Relaxed structures: amorphous Ni73Y22Ta5

A learned potential made each cell by melting and quenching, and DFT then relaxed it at 0 K.

A cell of the glass, with its volume free (Ni71Ta5Y21), relaxed in r2SCAN:
97
Lattice="11.2008 0 0 0 11.2008 0 0 0 11.2008" pbc="T T T"
Y 4.146 8.074 0.049
Y 10.718 9.963 0.203
Ni 6.893 5.242 0.344
Ni 8.372 3.235 0.644
Ni 2.109 9.844 0.552
Ni 6.736 7.499 0.79
Ni 9.391 1.004 0.867
Ni 4.523 1.921 0.906
Ni 10.915 3.056 1.052
Ni 6.956 1.257 1.185
Ni 8.927 8.308 1.163
Ni 1.189 4.911 1.353
Ni 0.579 0.936 1.545
Y 4.205 4.992 1.472
Ni 2.241 2.805 1.602
Y 9.423 5.685 1.634
Y 1.286 7.489 1.631
Ni 3.024 0.341 1.978
Ni 6.439 3.437 2.107
Ni 8.418 10.445 2.207
Ni 5.248 7.548 2.601
Ni 3.333 9.107 2.578
Y 5.771 10.281 2.717
Ni 6.782 5.683 2.794
Ni 1.264 10.254 2.854
Y 9.046 2.43 3.098
Ni 7.629 7.916 3.085
Ni 10.385 0.1 3.278
Ni 11.122 4.217 3.281
Ni 3.229 6.816 3.442
Y 4.227 2.247 3.613
Ni 2.308 4.57 3.599
Y 10.254 8.754 3.719
Ni 6.711 1.523 3.817
Ni 0.653 6.375 3.885
Y 1.142 1.95 4.174
Ni 4.605 4.882 4.27
Ni 3.277 10.737 4.317
Ni 6.84 3.909 4.459
Ni 8.272 11.025 4.539
Ni 1.818 8.555 4.588
Ni 5.928 6.8 4.719
Ni 4.396 8.623 4.742
Y 8.948 5.573 4.916
Ni 1.186 10.759 5.312
Ni 0.765 4.66 5.505
Ni 10.294 0.753 5.611
Ni 10.082 3.176 5.739
Y 7.626 8.532 5.748
Ni 3.146 3.654 5.91
Ta 7.977 1.87 6.028
Ni 5.504 2.63 5.951
Y 2.816 6.417 6.053
Ni 0.099 7.041 6.07
Ni 3.044 1.11 6.248
Ni 10.8 9.348 6.19
Y 5.601 11.127 6.26
Ta 3.118 9.59 6.709
Y 5.715 5.189 6.892
Ni 8.911 10.616 6.91
Ni 5.245 8.146 6.997
Ni 8.322 4.051 7.198
Ni 10.319 5.262 7.207
Ni 1.389 8.319 7.648
Y 0.976 3.098 7.667
Ni 8.111 6.443 7.687
Ni 9.428 1.774 7.979
Y 0.525 11.035 8.006
Ta 4.221 2.594 8.078
Ni 6.71 2.62 8.221
Ni 7.249 0.354 8.255
Ni 7.476 9.223 8.274
Ni 3.628 0.253 8.393
Ni 3.096 4.777 8.37
Ni 1.051 6.048 8.451
Y 10.017 7.971 8.61
Ni 3.564 7.283 8.657
Ni 5.095 9.601 8.951
Ni 7.127 4.854 9.167
Ni 9.327 10.88 9.23
Ta 6.374 7.267 9.306
Ni 2.716 9.599 9.39
Ni 5.478 0.975 9.728
Y 9.636 4.192 9.672
Ni 4.83 5.444 9.872
Ni 1.378 7.911 10.046
Ni 8.098 1.628 10.09
Ni 10.715 1.617 10.154
Ni 3.506 3.494 10.39
Ni 1.084 3.795 10.442
Ni 2.441 5.791 10.465
Ni 8.553 6.839 10.51
Y 2.233 1.183 10.578
Ta 6.093 3.126 10.687
Ni 0.015 6.119 10.731
Y 7.242 10.106 10.832
Ni 4.328 10.755 11.187

A cell of the glass, with its volume free (Ni75Ta5Y23), relaxed in r2SCAN:
103
Lattice="11.479 0 0 0 11.479 0 0 0 11.479" pbc="T T T"
Ni 7.492 10.14 0.02
Ni 5.328 7.282 0.159
Y 2.192 7.89 0.176
Ni 5.645 4.905 0.439
Ta 5.197 9.793 0.408
Ni 8.905 0.408 0.458
Y 10.908 2.24 0.705
Ni 2.336 1.75 0.932
Y 7.532 2.854 1.101
Ni 7.463 8.023 1.113
Ni 3.068 4.098 1.192
Ni 2.997 10.592 1.179
Y 0.21 10.647 1.385
Ni 3.851 6.184 1.62
Ta 4.677 1.185 1.739
Ni 11.271 7.882 1.743
Y 9.831 5.375 1.839
Ni 1.323 6.055 1.834
Ni 9.034 9.897 1.83
Ni 6.953 11.455 1.961
Ni 4.664 8.266 2.23
Ni 0.978 3.826 2.335
Ni 5.036 3.608 2.386
Ni 9.178 7.757 2.834
Ni 0.706 1.544 2.906
Y 6.482 5.917 2.918
Ni 4.754 10.602 3.042
Ni 2.887 2.607 3.053
Ni 2.617 0.241 3.248
Ni 6.494 1.937 3.334
Ni 10.463 3.139 3.449
Y 2.331 8.845 3.484
Y 9.305 0.653 3.635
Y 6.964 9.059 3.612
Ni 10.798 9.34 3.555
Ni 8.201 3.635 3.923
Y 3.09 5.139 4.035
Ni 0.587 11.125 4.222
Ni 8.739 6.202 4.508
Y 0.04 6.656 4.466
Ni 4.55 7.45 4.472
Ni 6.607 11.383 4.619
Ni 5.761 3.921 4.74
Y 4.336 1.515 5.079
Ni 10.196 4.512 5.322
Ni 7.156 2.055 5.541
Y 0.877 2.47 5.491
Y 9.562 9.061 5.825
Ni 0.84 9.225 5.755
Ni 9.524 2.337 5.936
Ni 7.273 7.332 5.964
Y 4.427 9.608 6.041
Ni 2.114 11.362 6.077
Ta 7.785 4.43 6.196
Ni 2.428 7.25 6.168
Ni 11.051 11.452 6.235
Ni 8.51 0.218 6.296
Ni 7.08 9.771 6.421
Ni 3.177 4.017 6.534
Ni 1.003 5.162 6.518
Y 5.018 5.921 6.789
Ni 9.566 6.345 6.809
Ni 6.129 0.414 7.032
Ni 5.586 3.095 7.095
Ni 3.145 1.867 7.459
Ni 7.841 2.171 7.781
Ni 1.889 9.534 7.8
Ni 10.087 1.127 7.998
Ni 7.526 6.162 8.031
Ni 6.317 8.269 7.961
Ni 1.532 3.421 8.137
Y 10.298 3.99 8.138
Ni 3.693 11.161 8.108
Y 0.282 7.335 8.247
Ni 8.733 8.199 8.208
Ni 10.68 10.037 8.202
Ta 1.151 0.397 8.326
Ni 2.569 5.646 8.281
Ni 4.073 3.861 8.89
Y 8.047 10.935 8.899
Ta 5.127 1.507 9.006
Y 3.912 8.013 9.006
Ni 9.381 6.253 9.484
Ni 5.474 10.353 9.453
Y 7.002 3.959 9.553
Ni 5.779 6.228 9.591
Ni 0.079 2.164 9.662
Ni 2.604 2.125 9.862
Ni 0.71 9.688 9.959
Ni 9.034 1.985 10.072
Ni 6.959 8.251 10.166
Ni 2.975 10.085 10.174
Ni 10.579 11.476 10.205
Ni 3.796 5.543 10.647
Y 1.385 4.515 10.685
Ni 1.451 0.312 10.814
Ni 9.614 4.322 10.841
Ni 3.976 0.496 10.94
Y 9.709 8.603 10.881
Ni 6.43 0.809 11.094
Ni 4.667 2.842 11.246
Ni 11.119 6.41 11.181
Ni 7.727 6.012 11.353

A cell of the glass, with its volume free (Ni71Ta5Y21), relaxed in r2SCAN:
97
Lattice="11.2184 0 0 0 11.2184 0 0 0 11.2184" pbc="T T T"
Y 3.286 6.286 0.372
Ni 9.859 8.421 0.371
Ni 8.735 1.727 0.494
Ni 1.692 1.246 0.637
Y 6.809 7.454 1.212
Ni 3.117 3.095 1.3
Y 0.645 4.398 1.379
Ni 9.435 6.172 1.364
Ni 4.334 8.654 1.353
Ni 5.815 10.439 1.577
Y 8.471 10.676 1.728
Ni 10.77 1.35 1.767
Ni 0.214 7.246 1.936
Ni 6.549 1.485 1.992
Y 5.655 4.127 1.977
Ni 2.321 8.348 2.277
Y 3.286 11.216 2.313
Y 0.243 10.008 2.635
Ni 9.216 8.128 2.658
Ni 1.524 2.2 2.862
Y 8.851 3.033 2.86
Ni 4.249 6.49 2.95
Ni 7.923 5.661 3.033
Ni 2.956 4.409 3.226
Ni 6.98 9.145 3.394
Ni 10.219 5.871 3.578
Ni 5.664 11.164 3.804
Ta 4.396 8.823 3.866
Ni 6.282 6.948 4.026
Ni 10.321 0.921 4.138
Ni 7.847 0.687 4.185
Y 1.841 6.643 4.321
Ni 6.643 2.725 4.431
Y 3.858 2.257 4.532
Ni 10.853 8.159 4.53
Ni 9.046 9.798 4.472
Ni 5.169 4.838 4.565
Ni 2 9.519 4.624
Ni 1.443 0.716 4.694
Ni 8.532 7.449 4.759
Y 0.378 3.654 4.991
Ni 9.073 2.46 5.509
Ni 4.482 6.896 5.515
Ni 3.945 10.865 5.461
Ni 11.082 10.274 5.611
Ni 3.178 4.784 5.82
Y 7.818 5.056 5.767
Ni 6.137 0.856 5.929
Ni 10.42 6.299 5.901
Y 6.64 9.147 6.001
Ta 8.83 0.127 6.382
Ni 5.288 3.282 6.427
Ni 10.992 1.356 6.534
Ni 3.236 8.765 6.454
Ni 9.445 8.6 6.751
Ta 0.74 8.223 6.931
Ni 7.42 2.618 7.036
Ta 1.87 11.085 6.968
Ni 0.999 5.399 7.222
Ni 4.331 1.232 7.424
Ni 10.068 3.744 7.359
Ni 2.905 6.698 7.399
Ni 5.123 7.751 7.623
Y 2.533 3.035 7.715
Ni 7.618 7.081 7.826
Ni 10.674 10.508 7.97
Y 5.101 5.243 8.139
Ni 6.745 0.498 8.185
Ta 9.97 6.115 8.289
Ni 7.855 4.603 8.519
Y 4.511 10.142 8.453
Ni 0.401 1.875 8.715
Ni 5.914 2.772 8.847
Ni 1.756 9.359 8.904
Y 8.928 1.774 9.035
Ni 1.257 6.966 9.104
Ni 10.598 8.391 9.224
Ni 2.528 5.08 9.331
Y 8.041 9.445 9.297
Ni 2.297 0.553 9.351
Ni 0.189 4.262 9.373
Ni 3.588 7.876 9.562
Ni 6.072 7.424 9.705
Ni 8.452 6.858 10.166
Ni 2.045 3.015 10.37
Ni 4.345 3.907 10.541
Ni 6.353 5.226 10.534
Y 0.017 10.789 10.6
Y 4.446 1.289 10.707
Ni 10.896 6.405 10.725
Ni 5.475 9.458 10.737
Ni 6.87 0.319 10.833
Ni 10.924 2.433 10.934
Y 8.877 4.356 10.928
Ni 6.698 2.784 11.046
Ni 2.937 9.92 11.031
Ni 1.154 8.293 11.194

A cell of the glass, with its volume free (Ni75Ta5Y23), relaxed in r2SCAN:
103
Lattice="11.4901 0 0 0 11.4901 0 0 0 11.4901" pbc="T T T"
Ni 1.389 10.746 0.092
Ni 8.418 7.981 0.306
Ni 4.639 2.692 0.396
Ni 3.626 9.804 0.434
Y 5.869 11.456 0.673
Ni 8.297 1.216 0.769
Ni 1.148 5.275 0.885
Ta 2.329 2.998 0.961
Y 10.488 3.283 0.99
Y 3.345 7.066 0.953
Ni 6.266 6.31 1.14
Ni 8.802 10.269 1.197
Y 7.24 3.66 1.337
Ni 10.397 6.069 1.391
Ni 0.568 1.149 1.508
Ni 4.561 4.7 1.792
Ni 11.227 10.364 1.793
Ni 1.791 9.063 1.945
Ni 8.299 6.444 2.241
Ni 9.858 8.325 2.155
Ni 9.897 0.62 2.466
Y 2.698 11.469 2.499
Ni 0.948 6.957 2.625
Y 6.844 8.693 2.562
Ni 4.189 9.18 2.703
Ni 7.52 0.089 2.85
Ni 8.424 2.25 3.188
Ni 0.06 4.842 3.162
Ni 4.852 6.646 3.33
Y 4.897 2.394 3.415
Ni 1.543 2.659 3.354
Ni 9.106 4.595 3.398
Ta 2.596 4.937 3.391
Ni 6.664 5.144 3.375
Ni 9.056 9.965 3.607
Ni 5.32 10.998 3.672
Ni 10.159 6.733 3.81
Ni 0.382 0.591 3.871
Ta 2.872 7.776 4.239
Ni 10.629 2.851 4.252
Y -0.001 9.234 4.275
Ni 6.767 1.1 4.777
Ni 4.899 4.749 4.861
Ni 5.198 8.815 4.908
Ni 2.924 0.887 4.984
Ni 0.723 6.543 4.977
Ni 2.884 9.989 5.089
Ni 7.202 10.25 5.055
Y 9.538 0.559 5.317
Ni 3.084 3.268 5.336
Ni 0.91 4.226 5.328
Y 7.791 6.899 5.31
Y 7.839 3.478 5.509
Ni 10.189 5.104 5.582
Ni 2.828 5.81 5.773
Ta 0.993 1.912 5.98
Ni 5.073 6.788 5.977
Ni 9.052 9.221 6.026
Ni 0.991 10.959 6.104
Ni 5.225 2.616 6.339
Ni 1.318 8.451 6.401
Y 4.9 11.173 6.448
Ni 10.512 7.421 6.469
Ni 10.549 3.09 6.899
Ni 6.104 4.889 7.003
Ni 6.714 8.914 7.043
Ni 7.1 1.081 7.061
Ni 3.137 1.808 7.338
Ni 10.838 9.803 7.459
Y 3.643 8.272 7.634
Ni 10.919 0.736 7.741
Y 0.49 5.531 7.787
Y 3.61 4.43 7.919
Ta 8.434 10.76 7.899
Ni 6.168 6.87 8.141
Ni 8.953 1.893 8.238
Ni 6.884 3.075 8.233
Ni 1.092 2.534 8.387
Y 8.797 4.81 8.438
Ni 0.592 8.156 8.675
Y 1.76 11.158 8.782
Y 9.032 7.917 8.922
Ni 6.248 10.401 8.944
Y 5.141 1.471 9.269
Ni 10.609 3.017 9.477
Ni 3.958 6.646 9.653
Ni 4.095 10.412 9.724
Ni 2.937 2.603 9.825
Ni 7.617 0.765 9.856
Ni 1.666 6.374 10.122
Y 5.974 4.882 10.217
Ni 2.46 8.675 10.181
Ni 1.1 4.049 10.319
Ni 8.276 2.913 10.404
Ni 10.725 5.479 10.494
Y 5.899 8.298 10.528
Ni 8.093 9.984 10.464
Y 10.232 0.201 10.639
Ni 0.934 1.698 10.707
Ni 3.308 4.725 10.994
Ni 8.463 5.718 11.249
Ni 3.228 0.75 11.345
Y 11.445 8.197 11.45

A cell of the glass, with its volume free (Ni71Ta5Y21), relaxed in r2SCAN:
97
Lattice="11.2316 0 0 0 11.2316 0 0 0 11.2316" pbc="T T T"
Ni 7.155 9.934 0.143
Ni 1.77 5.217 0.279
Ni 3.414 3.68 0.444
Ni 1.385 9.286 0.439
Ni 5.034 10.915 0.425
Ta 5.862 3.84 0.642
Ni 8.209 2.823 0.662
Y 6.127 7.411 0.93
Ni 3.759 8.995 0.987
Ta 2.52 0.187 1.134
Ni 3.993 5.797 1.216
Ni 9.06 6.966 1.158
Ni 4.566 1.717 1.422
Ni 9.152 0.667 1.479
Ni 0.289 1.363 1.54
Y 10.774 4.168 1.499
Ni 2.083 7.241 1.479
Ni 6.803 0.917 1.649
Ni 7.904 5.002 1.699
Ni 2.351 2.515 2.167
Ni 11.181 10.178 2.157
Y 8.317 9.508 2.495
Ni 4.425 3.677 2.715
Ni 2.182 9.318 2.697
Ni 6.81 3.179 2.782
Ni 9.249 2.602 2.9
Ni 4.046 7.507 2.944
Ni 5.782 5.621 3.073
Y 10.94 7.456 3.14
Ni 7.932 6.812 3.154
Y 4.839 10.296 3.191
Ni 1.86 0.47 3.474
Y 2.437 5.171 3.478
Ta 10.547 0.651 3.777
Ni 5.203 1.718 3.762
Ni 0.648 2.78 3.8
Ni 6.097 7.891 4.073
Y 7.584 1.172 4.507
Ni 0.768 9.943 4.507
Y 8.422 4.586 4.573
Ni 11.129 4.9 4.629
Ta 3.095 2.195 4.734
Ni 9.711 9.621 4.742
Ni 5.446 4.011 4.839
Ni 7.219 9.787 5.027
Ni 4.485 6.289 5.11
Ni 8.459 7.687 5.238
Y 2.584 8.271 5.245
Ni 10.153 2.651 5.47
Ni 5.229 0.077 5.616
Ni 0.897 1.097 5.713
Ni 6.72 6.141 5.67
Ni 10.875 7.55 5.862
Ni 2.912 11.065 5.921
Ni 1.244 3.523 6.05
Ni 9.495 0.368 6.098
Ni 1.474 5.863 6.135
Ni 3.514 4.392 6.265
Y 5.588 2.364 6.937
Y 5.672 8.655 6.872
Ni 8.699 9.373 6.873
Y 0.152 9.954 7.11
Ni 2.815 2.046 7.189
Ni 8.405 2.165 7.189
Ni 7.082 11.175 7.164
Ni 3.428 6.704 7.301
Ni 7.688 4.431 7.363
Y 10.271 5.339 7.405
Ni 7.913 7.024 7.595
Ta 5.529 5.487 7.741
Ni 2.977 9.17 7.793
Ni 1.162 7.368 7.932
Ni 4.535 11.055 7.922
Y 11.195 1.963 8.216
Ni 2.141 0.114 8.276
Ni 9.105 0.069 8.391
Ni 9.949 8.04 8.473
Y 2.285 4.574 8.755
Ni 7.621 9.407 8.903
Ni 8.882 3.15 9.257
Ni 6.426 3.512 9.311
Ni 6.198 7.342 9.319
Ni 1.171 9.25 9.386
Ni 5.395 9.606 9.717
Y 3.838 1.759 9.865
Y 7.192 0.953 10.01
Ni 10.976 4.162 10.003
Y 3.374 7.545 10.019
Y 8.161 5.438 10.141
Ni 4.947 5.265 10.154
Ni 3.18 10.321 10.154
Ni 1.091 0.376 10.41
Ni 8.452 8.007 10.457
Y 0 6.985 10.614
Y 10.025 10.188 10.721
Ni 10.212 1.887 10.806
Ni 1.368 2.694 10.954

A cell of the glass, with its volume free (Ni75Ta5Y23), relaxed in r2SCAN:
103
Lattice="11.4794 0 0 0 11.4794 0 0 0 11.4794" pbc="T T T"
Ta 5.736 4.425 0.073
Ni 3.395 5.9 0.124
Ni 7.431 6.913 0.122
Ni 0.208 3.298 0.266
Ni 8.128 4.603 0.399
Y 10.216 6.416 0.419
Ni 1.445 7.494 0.391
Ni 9.383 2.681 0.753
Ni 11.004 1.051 0.927
Ni 4.388 9.081 0.874
Ni 8.705 9.061 0.973
Ni 7.038 2.568 1.142
Ni 9.114 11.304 1.12
Y 6.293 11.192 1.171
Ni 4.673 2.154 1.55
Ni 5.3 6.291 1.79
Ni 6.65 8.329 1.898
Ni 2.313 9.626 1.941
Ni 3.211 7.313 1.999
Ni 7.658 6.025 2.235
Y 1.778 1.286 2.274
Ni 0.313 8.214 2.337
Ni 3.668 4.448 2.423
Y 1.127 5.481 2.445
Ni 11.15 2.944 2.52
Ni 9.403 4.514 2.485
Ni 3.917 0.016 2.644
Ni 7.834 10.464 3.216
Y 10.943 10.618 3.161
Y 8.791 1.709 3.322
Y 6.222 4.02 3.325
Ni 6.043 1.095 3.515
Y 9.11 7.916 3.55
Ni 3.989 2.278 3.723
Y 4.963 9.343 3.702
Ni 1.774 3.375 3.894
Ni 2.142 8.161 3.873
Ni 6.339 6.894 4.016
Ni 2.099 10.591 4.178
Ta 3.859 6.403 4.275
Ni 8.312 5.396 4.486
Ni 11.398 1.529 4.624
Ni 0.142 8.673 4.919
Y 10.636 4.087 5.041
Ni 4.5 0.157 5.084
Ni 3.761 4.161 5.051
Ni 9.107 10.991 5.166
Ni 7.2 9.43 5.388
Ni 5.49 2.52 5.57
Ni 1.321 6.704 5.561
Ni 7.885 3.251 5.684
Ta 6.943 0.436 5.803
Ni 10.344 6.831 5.775
Y 2.453 1.494 5.873
Ni 1.656 4.471 5.989
Ni 7.836 7.202 5.995
Ni 5.362 7.806 5.973
Ni 9.456 1.601 6.346
Ni 9.532 9.02 6.284
Y 2.817 9.091 6.403
Y 5.967 5.104 6.597
Y 11.412 11.034 6.641
Ni 8.855 5.252 6.786
Ni 3.353 6.256 6.757
Ni 5.337 10.258 7.005
Ni 0.184 2.535 7.173
Ni 0.223 8.245 7.287
Ni 4.989 1.177 7.374
Ni 7.358 2.107 7.724
Ni 8.529 11.207 7.709
Ni 9.391 3.371 7.939
Ni 9.529 7.321 7.971
Y 3.055 3.851 8.092
Y 11.428 5.422 8.092
Y 7.282 8.784 8.163
Ni 4.847 7.504 8.252
Ni 3.364 10.948 8.287
Ni 1.534 1.016 8.534
Ni 10.154 9.571 8.655
Ni 1.131 10.039 8.847
Ni 5.602 3.179 8.977
Ta 6.392 0.275 9.16
Ni 3.751 1.575 9.319
Y 7.835 5.578 9.283
Ni 0.712 3.127 9.426
Ni 4.815 5.433 9.411
Y 2.467 7.588 9.374
Y 10.1 1.232 9.501
Ni 4.973 9.618 9.463
Ni 11.347 7.725 9.673
Ni 7.749 3.022 10.085
Ni 10.018 4.028 10.243
Ni 9.014 8.142 10.239
Ni 8.557 10.485 10.175
Ni 0.986 5.351 10.697
Ni 1.159 1.184 10.824
Ni 5.531 1.846 10.892
Ta 5.215 7.393 10.862
Ni 6.806 9.179 10.992
Y 3.244 11.081 11.037
Ni 7.869 1.003 11.071
Y 2.893 3.294 11.325
Y 11.334 9.855 11.36
